Relaxed structures from a DFT study of these cases:
- (cyclopentadienyl)tris(dimethylamido)hafnium adsorbed on a full inhibitor layer of acetylacetone (enol) (bound by Hacac → C5H7O2* + ½ H2; 2.7 per nm²), less one molecule per cell, on bare W(110)
- the reaction HfCp(NMe2)3 → Hf(C5H5)(NMe2)2* + NMe2* (HfCp(NMe2)3 = (cyclopentadienyl)tris(dimethylamido)hafnium) at a full inhibitor layer of acetylacetone (enol) (bound by Hacac → C5H7O2* + ½ H2; 2.7 per nm²) on bare W(110)
- the reaction [C5H7O2]* + HfCp(NMe2)3 → NMe2* + [C5H7O2]Hf(C5H5)(NMe2)2* (HfCp(NMe2)3 = (cyclopentadienyl)tris(dimethylamido)hafnium) at a full inhibitor layer of acetylacetone (enol) (bound by Hacac → C5H7O2* + ½ H2; 2.7 per nm²) on bare W(110)
- the reaction HfCp(NMe2)3 → C11H22HfN3* + H* (by C-H scission; HfCp(NMe2)3 = (cyclopentadienyl)tris(dimethylamido)hafnium) at a full inhibitor layer of acetylacetone (enol) (bound by Hacac → C5H7O2* + ½ H2; 2.7 per nm²), less one molecule per cell, on bare W(110)
- (cyclopentadienyl)tris(dimethylamido)hafnium adsorbed on a full inhibitor layer of acetylacetone (enol) (bound by Hacac → C5H7O2* + ½ H2; 2.7 per nm²) on bare W(110)
- the reaction HfCp(NMe2)3 → C11H22HfN3* + H* (by C-H scission; HfCp(NMe2)3 = (cyclopentadienyl)tris(dimethylamido)hafnium) at a full inhibitor layer of acetylacetone (enol) (bound by Hacac → C5H7O2* + ½ H2; 2.7 per nm²) on bare W(110)

They can include metastable forms and reference structures, such as a clean host or a free molecule. Learned potentials proposed many of the starting structures, and made any amorphous part.

A slab (C31H51HfN3O8W84, net moment 0.8 μB), relaxed in r2SCAN+rVV10 with the first 42 atoms held:
178
Lattice="12.9382 0 0 -5.9863 11.47 0 0 0 30" pbc="T T F"
W 3.862 0.273 6
W 11.586 0.819 6
W 6.373 1.365 6
W 1.159 1.912 6
W 8.883 2.458 6
W 3.669 3.004 6
W -1.545 3.55 6
W 6.179 4.096 6
W 0.965 4.643 6
W 8.69 5.189 6
W 3.476 5.735 6
W -1.738 6.281 6
W 5.986 6.827 6
W 0.772 7.374 6
W 8.497 7.92 6
W 3.283 8.466 6
W -1.931 9.012 6
W 5.793 9.558 6
W 0.579 10.104 6
W -4.635 10.651 6
W 3.09 11.197 6
W 0 0 8.235
W 7.724 0.546 8.235
W 2.51 1.092 8.235
W 10.235 1.639 8.235
W 5.021 2.185 8.235
W -0.193 2.731 8.235
W 7.531 3.277 8.235
W 2.317 3.823 8.235
W 10.042 4.37 8.235
W 4.828 4.916 8.235
W -0.386 5.462 8.235
W 7.338 6.008 8.235
W 2.124 6.554 8.235
W -3.09 7.101 8.235
W 4.635 7.647 8.235
W -0.579 8.193 8.235
W 7.145 8.739 8.235
W 1.931 9.285 8.235
W -3.283 9.832 8.235
W 4.441 10.378 8.235
W -0.772 10.924 8.235
W 8.667 5.19 10.446
W 0.751 7.372 10.431
W -1.922 9 10.449
W 5.785 9.557 10.427
W 3.84 0.281 10.465
W 11.595 0.828 10.466
W 6.369 1.353 10.503
W 1.152 1.895 10.503
W 8.865 2.459 10.471
W 3.655 3.007 10.475
W -1.543 3.534 10.499
W 6.164 4.062 10.491
W 0.944 4.644 10.463
W 3.475 5.714 10.511
W -1.754 6.261 10.461
W 5.98 6.819 10.465
W 8.518 7.926 10.492
W 3.268 8.444 10.462
W 0.598 10.113 10.473
W -4.639 10.636 10.52
W 3.103 11.192 10.458
W 4.466 10.261 12.53
W 2.527 1.028 12.633
W 7.559 3.254 12.647
W -0.386 5.467 12.628
W 7.356 5.965 12.584
W 2.071 6.574 12.645
W -0.578 8.149 12.559
W -0.8 10.895 12.636
W 7.808 0.52 12.694
W 10.213 1.622 12.687
W -0.136 2.779 12.726
W 2.265 3.779 12.717
W 9.987 4.382 12.666
W 4.919 4.939 12.713
W -3.1 7.099 12.68
W 4.673 7.607 12.68
W 7.05 8.705 12.658
W 1.87 9.275 12.67
W -3.165 9.79 12.727
W 5.007 2.104 12.81
W 6.939 11.383 12.812
H 9.55 0.135 13.579
O 11.998 1.523 14.18
O 4.133 3.715 14.156
O 7.523 1.902 14.284
O -0.573 4.229 14.313
O 4.554 6.376 14.348
O -3.541 8.434 14.327
O 1.485 10.637 14.335
O -3.554 11.178 14.309
C 2.371 5.309 14.614
C 3.172 6.55 14.622
C 8.009 8.449 14.64
C 0.103 10.704 14.644
C 6.167 1.892 14.714
C -1.951 4.346 14.671
C -4.913 11.116 14.74
C 5.518 0.57 14.775
C 10.743 1.732 14.783
C 10.264 3.087 14.77
C 2.852 3.925 14.766
C 7.417 9.78 14.768
H 1.434 5.415 15.157
H 4.592 0.567 15.346
H 9.309 3.171 15.281
H 7.889 6.407 15.308
H -0.065 8.654 15.256
H 6.505 9.754 15.357
H -1.714 6.288 15.562
H 3.452 8.45 15.576
C -0.335 9.654 15.624
H 4.65 11.222 15.576
H 6.22 3.815 15.689
C 7.617 7.412 15.657
C 10.333 0.769 15.848
H 0.9 1.53 15.767
C -2.113 5.302 15.821
H 6.538 7.424 15.815
C 2.981 7.484 15.787
H -1.418 9.681 15.751
H 9.244 0.775 15.926
C 6.07 2.761 15.941
C 0.862 0.466 15.981
H 2.953 2.21 16.047
H 1.92 7.659 15.97
C 2.686 3.266 16.092
H 9.772 5.416 16.08
H -0.105 0.243 16.426
H 5.11 2.657 16.44
H 1.643 3.348 16.401
H 6.857 2.455 16.641
H 8.13 7.588 16.613
H 0.152 9.815 16.593
H 1.637 0.216 16.714
H -1.576 4.919 16.701
H 3.434 7.059 16.695
H 10.764 1.024 16.825
H 3.303 3.763 16.851
H -2.997 9.392 17.143
H 3.717 0.264 17.65
H -0.045 8.044 17.788
H 3.052 9.54 17.812
H 8.185 0.527 17.88
H 6.327 0.519 18.086
H -0.767 6.473 18.135
C 7.285 0.042 18.241
H 0.997 6.683 18.212
C -2.87 9.154 18.209
H -2.563 8.109 18.283
C 0.033 7.161 18.436
H -3.86 9.251 18.681
C -2.295 11.415 18.704
C 2.669 9.671 18.83
N -1.9 10.029 18.841
N 1.351 10.291 18.801
H 2.668 0.118 19.073
H 4.36 0.61 19.259
H 2.614 8.69 19.304
H 3.387 10.286 19.388
N -0.074 7.525 19.844
Hf -0.267 9.527 19.948
H -0.78 5.639 20.455
H 0.972 5.84 20.555
C 0.014 6.361 20.691
H 5.731 0.87 21.304
H -0.079 6.634 21.74
H 1.956 10.899 21.746
C -0.23 11.32 21.662
C 0.943 10.559 21.9
H -2.387 10.801 21.883
C -1.351 10.512 21.971
C 0.547 9.283 22.348
C -0.87 9.247 22.381
H 1.209 8.466 22.592
H -1.48 8.403 22.669

A slab (C26H44HfN3O6W84), relaxed in r2SCAN+rVV10 with the first 42 atoms held:
164
Lattice="12.9382 0 0 -5.9863 11.47 0 0 0 27.5" pbc="T T F"
W 3.862 0.273 6
W 11.586 0.819 6
W 6.373 1.365 6
W 1.159 1.912 6
W 8.883 2.458 6
W 3.669 3.004 6
W -1.545 3.55 6
W 6.179 4.096 6
W 0.965 4.643 6
W 8.69 5.189 6
W 3.476 5.735 6
W -1.738 6.281 6
W 5.986 6.827 6
W 0.772 7.374 6
W 8.497 7.92 6
W 3.283 8.466 6
W -1.931 9.012 6
W 5.793 9.558 6
W 0.579 10.104 6
W -4.635 10.651 6
W 3.09 11.197 6
W 0 0 8.235
W 7.724 0.546 8.235
W 2.51 1.092 8.235
W 10.235 1.639 8.235
W 5.021 2.185 8.235
W -0.193 2.731 8.235
W 7.531 3.277 8.235
W 2.317 3.823 8.235
W 10.042 4.37 8.235
W 4.828 4.916 8.235
W -0.386 5.462 8.235
W 7.338 6.008 8.235
W 2.124 6.554 8.235
W -3.09 7.101 8.235
W 4.635 7.647 8.235
W -0.579 8.193 8.235
W 7.145 8.739 8.235
W 1.931 9.285 8.235
W -3.283 9.832 8.235
W 4.441 10.378 8.235
W -0.772 10.924 8.235
W 8.667 5.196 10.437
W 0.767 7.375 10.448
W -1.92 8.994 10.444
W 3.839 0.279 10.454
W 11.592 0.829 10.458
W 6.374 1.351 10.499
W 1.145 1.888 10.502
W 8.86 2.463 10.47
W 3.651 3.004 10.45
W -1.538 3.537 10.505
W 6.161 4.069 10.478
W 0.966 4.647 10.483
W 3.496 5.743 10.485
W -1.758 6.26 10.466
W 5.99 6.818 10.455
W 8.507 7.934 10.499
W 3.279 8.44 10.487
W 5.78 9.555 10.457
W 0.608 10.116 10.479
W -4.641 10.635 10.526
W 3.099 11.198 10.457
W 4.451 10.348 12.541
W 2.566 1.111 12.633
W 7.536 3.293 12.628
W 2.361 3.813 12.614
W 7.345 5.987 12.572
W -0.592 8.14 12.552
W -0.799 10.863 12.613
W 7.839 0.533 12.749
W 10.195 1.625 12.672
W 4.988 2.133 12.725
W -0.115 2.803 12.73
W 9.967 4.378 12.676
W 4.828 4.926 12.673
W -0.376 5.467 12.658
W 2.01 6.571 12.733
W -3.121 7.101 12.68
W 7.056 8.717 12.719
W 1.906 9.291 12.675
W -3.157 9.812 12.704
W 4.686 7.635 12.771
W 6.916 11.409 12.831
O 12.018 1.523 14.152
O 7.294 1.952 14.234
O -3.531 11.215 14.241
O -0.577 4.223 14.337
O -3.507 8.49 14.31
O 1.437 10.685 14.359
C 3.111 5.321 14.556
C 4.474 6.055 14.65
C 5.385 0.535 14.725
C 10.723 1.668 14.737
C 5.928 1.901 14.694
C 10.25 3.04 14.734
C -1.961 4.31 14.682
C 2.663 7.669 14.689
C 8.058 8.524 14.684
C 0.045 10.707 14.658
C -4.873 11.191 14.719
C 7.457 9.854 14.802
C 2.042 6.327 14.873
C 4.167 7.541 14.851
H 3.011 4.334 15.024
H 2.178 8.549 15.107
H 4.421 0.48 15.227
H 9.294 3.118 15.246
H 5.282 5.646 15.261
H -0.07 8.652 15.307
H 1.121 6.104 15.401
H 7.984 6.498 15.384
H 6.569 9.838 15.43
H 4.697 11.168 15.527
H -1.8 6.254 15.587
H 4.741 8.131 15.571
C -0.392 9.649 15.636
H 1.237 1.633 15.674
H 6.179 3.732 15.739
C 7.761 7.508 15.75
H -1.48 9.632 15.712
C 10.381 0.708 15.826
C -2.146 5.248 15.845
C 1.019 0.596 15.938
C 5.765 2.739 15.927
H 9.298 0.698 15.963
H 9.739 5.311 16.121
H 6.716 7.537 16.059
H 4.707 2.843 16.182
H 1.263 4.146 16.28
H 0.031 0.556 16.389
H 8.389 7.693 16.633
H 0.028 9.828 16.634
H 1.753 0.257 16.681
H -1.579 4.89 16.715
H 10.858 0.957 16.784
H 6.288 2.301 16.789
H 3.627 9.578 16.858
Hf 3.344 6.628 16.962
H 2.008 10.161 17.219
H 2.051 2.97 17.348
C 1.581 3.964 17.308
C 2.828 9.541 17.605
H 5.444 4.622 17.665
H 6.925 5.596 17.661
N 2.482 4.985 17.803
H 0.671 3.909 17.924
N 2.41 8.177 17.864
N 5.117 6.672 17.988
C 5.932 5.483 18.124
H 6.698 8.003 18.454
H 3.21 10.026 18.516
H 0.498 8.694 18.605
H 5.069 8.668 18.651
C 5.669 7.764 18.761
C 1.391 8.12 18.892
H 1.085 7.088 19.069
C 2.812 4.703 19.195
H 6.096 5.239 19.185
H 3.306 3.725 19.299
H 3.477 5.465 19.605
H 1.903 4.675 19.813
H 5.704 7.514 19.833
H 1.757 8.54 19.84

A slab (C26H44HfN3O6W84), relaxed in r2SCAN+rVV10 with the first 42 atoms held:
164
Lattice="12.9382 0 0 -5.9863 11.47 0 0 0 27.5" pbc="T T F"
W 3.862 0.273 6
W 11.586 0.819 6
W 6.373 1.365 6
W 1.159 1.912 6
W 8.883 2.458 6
W 3.669 3.004 6
W -1.545 3.55 6
W 6.179 4.096 6
W 0.965 4.643 6
W 8.69 5.189 6
W 3.476 5.735 6
W -1.738 6.281 6
W 5.986 6.827 6
W 0.772 7.374 6
W 8.497 7.92 6
W 3.283 8.466 6
W -1.931 9.012 6
W 5.793 9.558 6
W 0.579 10.104 6
W -4.635 10.651 6
W 3.09 11.197 6
W 0 0 8.235
W 7.724 0.546 8.235
W 2.51 1.092 8.235
W 10.235 1.639 8.235
W 5.021 2.185 8.235
W -0.193 2.731 8.235
W 7.531 3.277 8.235
W 2.317 3.823 8.235
W 10.042 4.37 8.235
W 4.828 4.916 8.235
W -0.386 5.462 8.235
W 7.338 6.008 8.235
W 2.124 6.554 8.235
W -3.09 7.101 8.235
W 4.635 7.647 8.235
W -0.579 8.193 8.235
W 7.145 8.739 8.235
W 1.931 9.285 8.235
W -3.283 9.832 8.235
W 4.441 10.378 8.235
W -0.772 10.924 8.235
W 8.668 5.196 10.443
W 0.756 7.375 10.435
W -1.925 8.994 10.442
W 3.84 0.28 10.452
W 11.597 0.832 10.46
W 6.375 1.348 10.5
W 1.151 1.893 10.508
W 8.867 2.461 10.467
W 3.654 3.01 10.466
W -1.537 3.537 10.504
W 6.171 4.065 10.472
W 0.962 4.643 10.484
W 3.487 5.738 10.478
W -1.76 6.26 10.468
W 5.984 6.812 10.468
W 8.503 7.931 10.499
W 3.277 8.446 10.468
W 5.779 9.555 10.458
W 0.607 10.113 10.48
W -4.643 10.634 10.525
W 3.101 11.198 10.457
W 4.445 10.337 12.543
W 2.574 1.118 12.634
W 7.545 3.285 12.624
W 7.333 5.988 12.585
W 2.043 6.586 12.631
W -0.593 8.138 12.555
W -0.802 10.857 12.614
W 7.852 0.53 12.744
W 10.202 1.625 12.672
W 5.004 2.111 12.739
W -0.1 2.804 12.738
W 2.394 3.8 12.668
W 9.977 4.375 12.674
W 4.805 4.931 12.682
W -0.369 5.466 12.655
W -3.123 7.101 12.679
W 7.052 8.719 12.713
W 1.9 9.283 12.665
W -3.163 9.811 12.701
W 4.648 7.639 12.775
W 6.915 11.402 12.835
O 12.023 1.517 14.152
O 7.287 1.941 14.223
O -3.536 11.211 14.235
O -0.566 4.221 14.332
O -3.507 8.489 14.306
O 1.447 10.658 14.34
C 0.056 10.676 14.648
C 5.39 0.504 14.713
C 10.729 1.663 14.738
C 5.929 1.873 14.71
C 10.26 3.036 14.735
C -1.951 4.306 14.683
C 3.49 5.048 14.687
C 4.724 5.95 14.725
C 2.794 7.383 14.682
C 8.059 8.515 14.685
C -4.876 11.182 14.72
C 2.295 5.973 14.757
C 7.454 9.844 14.795
C 4.289 7.397 14.883
H 2.215 8.193 15.119
H 4.431 0.442 15.223
H 9.305 3.118 15.248
H 3.499 4.156 15.312
H 5.613 5.633 15.264
H 1.388 5.699 15.289
H 8.008 6.498 15.412
H 0.007 8.639 15.36
H 6.566 9.827 15.424
H 4.684 11.157 15.522
H -1.78 6.247 15.59
H 4.78 8.067 15.593
C -0.368 9.631 15.646
H 1.231 1.618 15.685
H -1.457 9.572 15.69
C 10.381 0.7 15.824
H 6.163 3.68 15.807
C -2.128 5.242 15.848
C 7.786 7.511 15.768
C 1.018 0.579 15.943
H 9.298 0.7 15.963
C 5.808 2.662 15.977
H 9.759 5.305 16.131
H 6.75 7.54 16.103
H 4.768 2.7 16.312
H 1.539 3.842 16.281
H 0.032 0.531 16.398
H 8.434 7.711 16.633
H 0.009 9.864 16.649
H 1.756 0.239 16.68
H -1.555 4.881 16.713
H 10.861 0.942 16.781
H 6.409 2.216 16.782
H 3.721 9.402 16.851
Hf 3.485 6.407 16.956
H 2.053 9.915 17.058
C 1.773 3.723 17.34
H 2.258 2.744 17.471
C 2.863 9.341 17.526
H 7.063 5.521 17.748
H 5.614 4.499 17.773
N 2.612 4.791 17.839
N 2.488 7.964 17.787
H 0.816 3.679 17.881
N 5.218 6.546 18.033
C 6.071 5.389 18.209
H 0.51 8.416 18.389
H 6.741 7.943 18.502
H 3.143 9.862 18.455
C 1.405 7.889 18.749
H 5.084 8.548 18.66
C 5.716 7.671 18.795
H 1.131 6.851 18.934
C 2.87 4.591 19.259
H 6.235 5.18 19.277
H 3.378 3.633 19.443
H 3.495 5.391 19.66
H 1.69 8.35 19.707
H 1.931 4.576 19.832
H 5.742 7.44 19.872

A slab (C26H44HfN3O6W84), relaxed in r2SCAN+rVV10 with the first 42 atoms held:
164
Lattice="12.9382 0 0 -5.9863 11.47 0 0 0 27.5" pbc="T T F"
W 3.862 0.273 6
W 11.586 0.819 6
W 6.373 1.365 6
W 1.159 1.912 6
W 8.883 2.458 6
W 3.669 3.004 6
W -1.545 3.55 6
W 6.179 4.096 6
W 0.965 4.643 6
W 8.69 5.189 6
W 3.476 5.735 6
W -1.738 6.281 6
W 5.986 6.827 6
W 0.772 7.374 6
W 8.497 7.92 6
W 3.283 8.466 6
W -1.931 9.012 6
W 5.793 9.558 6
W 0.579 10.104 6
W -4.635 10.651 6
W 3.09 11.197 6
W 0 0 8.235
W 7.724 0.546 8.235
W 2.51 1.092 8.235
W 10.235 1.639 8.235
W 5.021 2.185 8.235
W -0.193 2.731 8.235
W 7.531 3.277 8.235
W 2.317 3.823 8.235
W 10.042 4.37 8.235
W 4.828 4.916 8.235
W -0.386 5.462 8.235
W 7.338 6.008 8.235
W 2.124 6.554 8.235
W -3.09 7.101 8.235
W 4.635 7.647 8.235
W -0.579 8.193 8.235
W 7.145 8.739 8.235
W 1.931 9.285 8.235
W -3.283 9.832 8.235
W 4.441 10.378 8.235
W -0.772 10.924 8.235
W 3.65 3.007 10.438
W 8.666 5.195 10.443
W 5.999 6.822 10.448
W -1.919 9.005 10.445
W 3.841 0.281 10.458
W 11.587 0.823 10.461
W 6.38 1.356 10.505
W 1.142 1.881 10.497
W 8.864 2.47 10.471
W -1.541 3.535 10.503
W 6.167 4.082 10.466
W 0.962 4.635 10.463
W 3.504 5.734 10.456
W -1.758 6.261 10.456
W 0.769 7.388 10.456
W 8.515 7.938 10.496
W 3.266 8.456 10.496
W 5.779 9.557 10.456
W 0.596 10.128 10.492
W -4.639 10.635 10.523
W 3.084 11.182 10.483
W 2.551 1.102 12.625
W 7.534 3.285 12.649
W 2.361 3.786 12.606
W -0.37 5.442 12.649
W 7.353 5.992 12.577
W 2.094 6.484 12.626
W -0.551 8.105 12.578
W 4.451 10.357 12.55
W 10.211 1.626 12.678
W 4.996 2.174 12.673
W -0.104 2.791 12.717
W 9.982 4.391 12.667
W 4.827 4.95 12.665
W -3.095 7.116 12.674
W 4.671 7.643 12.731
W 7.075 8.735 12.699
W -3.127 9.814 12.706
W -0.797 10.902 12.655
W 7.855 0.56 12.753
W 6.926 11.409 12.836
W 1.903 9.206 12.937
H 0.513 8.57 13.992
O 12.054 1.535 14.166
O -3.498 11.222 14.244
O 7.455 2.013 14.307
O -0.508 4.229 14.339
O -3.475 8.492 14.316
O 1.328 10.802 14.346
C 2.77 7.81 14.398
C 5.365 0.795 14.62
C 6.069 2.089 14.631
C 3.126 5.42 14.583
C 10.762 1.704 14.74
C 10.295 3.08 14.705
C -1.894 4.341 14.659
C 4.503 6.11 14.663
C 8.083 8.522 14.661
C -0.061 10.906 14.702
C -4.842 11.195 14.716
C 2.103 6.5 14.753
C 4.228 7.606 14.791
C 7.477 9.857 14.777
H 2.98 4.466 15.098
H 4.421 0.831 15.159
H 9.345 3.171 15.226
H 1.106 6.385 15.171
H 5.287 5.696 15.297
H 7.987 6.499 15.377
H 4.805 8.264 15.441
H 6.597 9.84 15.416
H -1.711 6.281 15.57
H 4.74 11.235 15.594
H 1.264 1.628 15.7
H 6.372 3.913 15.698
C 7.766 7.514 15.731
C 5.871 2.953 15.844
C -2.09 5.284 15.817
C 1.049 0.585 15.947
C 10.419 0.782 15.858
H 0.013 9.106 15.872
H -1.557 9.924 15.862
C -0.477 10.081 15.887
H 9.337 0.778 15.996
H 4.807 3.133 16.019
H 6.717 7.555 16.025
H 9.789 5.375 16.057
H 1.129 4.417 16.204
H 0.062 0.535 16.399
H 8.384 7.703 16.619
H 3.463 9.753 16.58
H 1.785 0.236 16.682
H 6.294 2.475 16.739
H -1.561 4.913 16.703
H 10.896 1.066 16.805
H -0.222 10.586 16.826
Hf 3.187 6.946 16.878
H 1.919 10.456 17.002
C 1.453 4.253 17.231
H 1.969 3.28 17.278
C 2.721 9.815 17.383
H 5.222 4.872 17.65
N 2.298 5.32 17.728
H 6.736 5.795 17.695
N 2.245 8.495 17.743
H 0.545 4.156 17.844
N 4.955 6.939 17.924
C 5.72 5.725 18.117
H 3.191 10.328 18.237
H 6.577 8.225 18.378
H 4.971 8.959 18.512
H 0.384 9.116 18.526
C 5.533 8.036 18.67
C 1.267 8.528 18.808
H 0.938 7.517 19.049
C 2.574 5.1 19.143
H 5.832 5.494 19.188
H 3.086 4.14 19.307
H 3.204 5.893 19.55
H 1.641 5.075 19.724
H 1.686 8.983 19.718
H 5.537 7.829 19.752

A slab (C26H44HfN3O6W84), relaxed in r2SCAN+rVV10 with the first 42 atoms held:
164
Lattice="12.9382 0 0 -5.9863 11.47 0 0 0 27.5" pbc="T T F"
W 3.862 0.273 6
W 11.586 0.819 6
W 6.373 1.365 6
W 1.159 1.912 6
W 8.883 2.458 6
W 3.669 3.004 6
W -1.545 3.55 6
W 6.179 4.096 6
W 0.965 4.643 6
W 8.69 5.189 6
W 3.476 5.735 6
W -1.738 6.281 6
W 5.986 6.827 6
W 0.772 7.374 6
W 8.497 7.92 6
W 3.283 8.466 6
W -1.931 9.012 6
W 5.793 9.558 6
W 0.579 10.104 6
W -4.635 10.651 6
W 3.09 11.197 6
W 0 0 8.235
W 7.724 0.546 8.235
W 2.51 1.092 8.235
W 10.235 1.639 8.235
W 5.021 2.185 8.235
W -0.193 2.731 8.235
W 7.531 3.277 8.235
W 2.317 3.823 8.235
W 10.042 4.37 8.235
W 4.828 4.916 8.235
W -0.386 5.462 8.235
W 7.338 6.008 8.235
W 2.124 6.554 8.235
W -3.09 7.101 8.235
W 4.635 7.647 8.235
W -0.579 8.193 8.235
W 7.145 8.739 8.235
W 1.931 9.285 8.235
W -3.283 9.832 8.235
W 4.441 10.378 8.235
W -0.772 10.924 8.235
W 3.651 3.008 10.438
W 8.666 5.196 10.443
W 5.999 6.821 10.448
W -1.919 9.005 10.445
W 3.841 0.281 10.458
W 11.587 0.824 10.461
W 6.379 1.356 10.505
W 1.143 1.881 10.498
W 8.863 2.47 10.472
W -1.54 3.534 10.503
W 6.167 4.081 10.466
W 0.962 4.635 10.463
W 3.504 5.734 10.456
W -1.758 6.261 10.457
W 0.769 7.387 10.457
W 8.515 7.938 10.496
W 3.266 8.455 10.495
W 5.78 9.557 10.456
W 0.596 10.128 10.493
W -4.639 10.635 10.523
W 3.084 11.181 10.483
W 4.451 10.356 12.55
W 2.554 1.103 12.625
W 7.534 3.286 12.649
W 2.362 3.787 12.606
W -0.371 5.442 12.649
W 7.352 5.992 12.576
W 2.094 6.484 12.626
W -0.553 8.103 12.577
W 10.212 1.623 12.678
W 4.997 2.174 12.674
W -0.105 2.79 12.717
W 9.982 4.39 12.666
W 4.826 4.95 12.666
W -3.095 7.115 12.674
W 4.67 7.643 12.731
W 7.076 8.735 12.7
W -3.129 9.814 12.706
W -0.798 10.902 12.655
W 7.854 0.559 12.753
W 6.925 11.408 12.838
W 1.904 9.207 12.936
H 0.513 8.569 13.99
O 12.048 1.535 14.165
O -3.503 11.222 14.244
O 7.454 2.013 14.305
O -0.508 4.228 14.34
O -3.476 8.492 14.317
O 1.328 10.802 14.346
C 2.77 7.812 14.398
C 5.365 0.794 14.621
C 6.068 2.089 14.632
C 3.126 5.421 14.585
C 10.757 1.706 14.742
C 10.294 3.083 14.709
C -1.894 4.342 14.66
C 4.503 6.112 14.665
C 8.082 8.522 14.662
C -0.061 10.905 14.702
C -4.846 11.194 14.717
C 2.103 6.502 14.754
C 4.227 7.608 14.792
C 7.474 9.856 14.778
H 2.98 4.467 15.099
H 4.42 0.83 15.161
H 9.344 3.177 15.228
H 1.105 6.386 15.169
H 5.288 5.699 15.298
H 7.984 6.499 15.383
H 4.805 8.268 15.438
H 6.595 9.838 15.419
H -1.709 6.285 15.565
H 4.735 11.238 15.596
H 1.266 1.627 15.699
H 6.374 3.911 15.698
C 7.766 7.515 15.734
C 5.872 2.952 15.846
C -2.09 5.29 15.814
C 1.047 0.585 15.948
C 10.416 0.785 15.861
H 0.014 9.105 15.871
H -1.559 9.92 15.858
C -0.479 10.079 15.885
H 9.334 0.782 15.999
H 4.808 3.134 16.021
H 6.717 7.558 16.031
H 9.789 5.382 16.053
H 1.124 4.428 16.205
H 0.058 0.54 16.399
H 8.385 7.705 16.622
H 3.467 9.751 16.59
H 1.78 0.235 16.685
H 6.295 2.474 16.74
H -1.562 4.921 16.703
H 10.894 1.069 16.807
H -0.228 10.584 16.825
Hf 3.185 6.947 16.881
H 1.917 10.452 16.994
C 1.445 4.261 17.234
H 1.952 3.285 17.281
C 2.717 9.814 17.386
H 5.225 4.879 17.635
N 2.297 5.321 17.732
H 6.736 5.805 17.696
N 2.24 8.495 17.745
H 0.534 4.172 17.844
N 4.951 6.942 17.929
C 5.719 5.728 18.112
H 3.178 10.331 18.242
H 6.565 8.237 18.389
H 4.953 8.953 18.544
H 0.374 9.114 18.517
C 5.524 8.034 18.685
C 1.256 8.527 18.805
H 0.926 7.516 19.045
C 2.575 5.095 19.145
H 5.827 5.485 19.181
H 3.082 4.132 19.305
H 3.21 5.883 19.553
H 1.643 5.073 19.728
H 1.668 8.983 19.717
H 5.538 7.812 19.764
